Relaxed surfaces of UCoAs2 (P4/nmm)

Miller indices refer to the conventional cell with roughly a = 4.0 Å, c = 9.1 Å. A slab's termination, or an adsorbate's site, needn't be the most stable one. Unless it was free, the lattice is the bulk crystal's, which may come from another functional.

A (101) slab with C added as an adsorbate (24 As, 1 C, 12 Co and 12 U atoms, net moment 10.5 μB), relaxed in r2SCAN with the first 26 atoms held:
49
Lattice="8.0323 0 0 0 9.8457 0 0 0 25.6738" pbc="T T F"
As 1.004 7.067 6.468
As 5.02 7.067 6.468
As 1.004 2.839 6.98
As 5.02 2.839 6.98
Co 3.012 7.816 7.269
Co 7.028 7.816 7.269
U 3.012 5.047 7.844
U 7.028 5.047 7.844
U 1.004 9.791 7.863
U 5.02 9.791 7.863
As 3.012 2.142 8.638
As 7.028 2.142 8.638
Co 1.004 7.048 8.907
Co 5.02 7.048 8.907
As 3.012 8.225 9.516
As 7.028 8.225 9.516
As 1.004 4.966 10.089
As 5.02 4.966 10.089
As 1.004 1.246 10.556
As 5.02 1.246 10.556
Co 3.012 6.15 10.702
Co 7.028 6.15 10.702
U 3.012 3.235 11.487
U 7.028 3.235 11.487
U 1.004 8.265 11.686
U 5.02 8.265 11.686
Co 5.02 5.334 12.475
Co 1.004 5.359 12.473
As 2.978 0.41 12.598
As 7.062 0.41 12.598
As 3.017 6.55 13.067
As 7.024 6.55 13.067
As 5.02 3.291 13.709
As 1.004 3.36 13.731
Co 3.005 4.499 14.294
Co 7.035 4.499 14.294
As 1.004 9.439 14.368
As 5.02 9.343 14.594
U 2.956 1.675 15.346
U 7.084 1.675 15.346
U 5.02 6.481 15.299
U 1.004 6.579 15.287
Co 5.02 3.742 15.938
Co 1.004 3.745 16.119
As 3.103 8.646 16.183
As 6.938 8.646 16.183
C 1.004 1.964 16.37
As 3.037 4.601 16.686
As 7.003 4.601 16.686

A (101) slab (24 As, 12 Co and 12 U atoms, net moment 14.2 μB), relaxed in r2SCAN with the first 26 atoms held:
48
Lattice="8.0323 0 0 0 9.8457 0 0 0 25.6738" pbc="T T F"
As 1.004 7.067 6.468
As 5.02 7.067 6.468
As 1.004 2.839 6.98
As 5.02 2.839 6.98
Co 3.012 7.816 7.269
Co 7.028 7.816 7.269
U 3.012 5.047 7.844
U 7.028 5.047 7.844
U 1.004 9.791 7.863
U 5.02 9.791 7.863
As 3.012 2.142 8.638
As 7.028 2.142 8.638
Co 1.004 7.048 8.907
Co 5.02 7.048 8.907
As 3.012 8.225 9.516
As 7.028 8.225 9.516
As 1.004 4.966 10.089
As 5.02 4.966 10.089
As 1.004 1.246 10.556
As 5.02 1.246 10.556
Co 3.012 6.15 10.702
Co 7.028 6.15 10.702
U 3.012 3.235 11.487
U 7.028 3.235 11.487
U 1.004 8.265 11.686
U 5.02 8.265 11.686
Co 1.004 5.332 12.485
Co 5.02 5.353 12.484
As 2.99 0.405 12.6
As 7.051 0.405 12.6
As 3.011 6.541 13.084
As 7.03 6.541 13.084
As 1.004 3.269 13.706
As 5.02 3.27 13.658
Co 3.011 4.461 14.299
Co 7.03 4.461 14.299
As 1.004 9.457 14.451
As 5.02 9.341 14.566
U 3.032 1.705 15.276
U 7.008 1.705 15.276
U 5.02 6.463 15.333
U 1.004 6.569 15.312
Co 5.02 3.731 15.899
Co 1.004 3.881 15.939
As 3.101 8.683 16.197
As 6.939 8.683 16.197
As 3.026 4.508 16.721
As 7.015 4.508 16.721
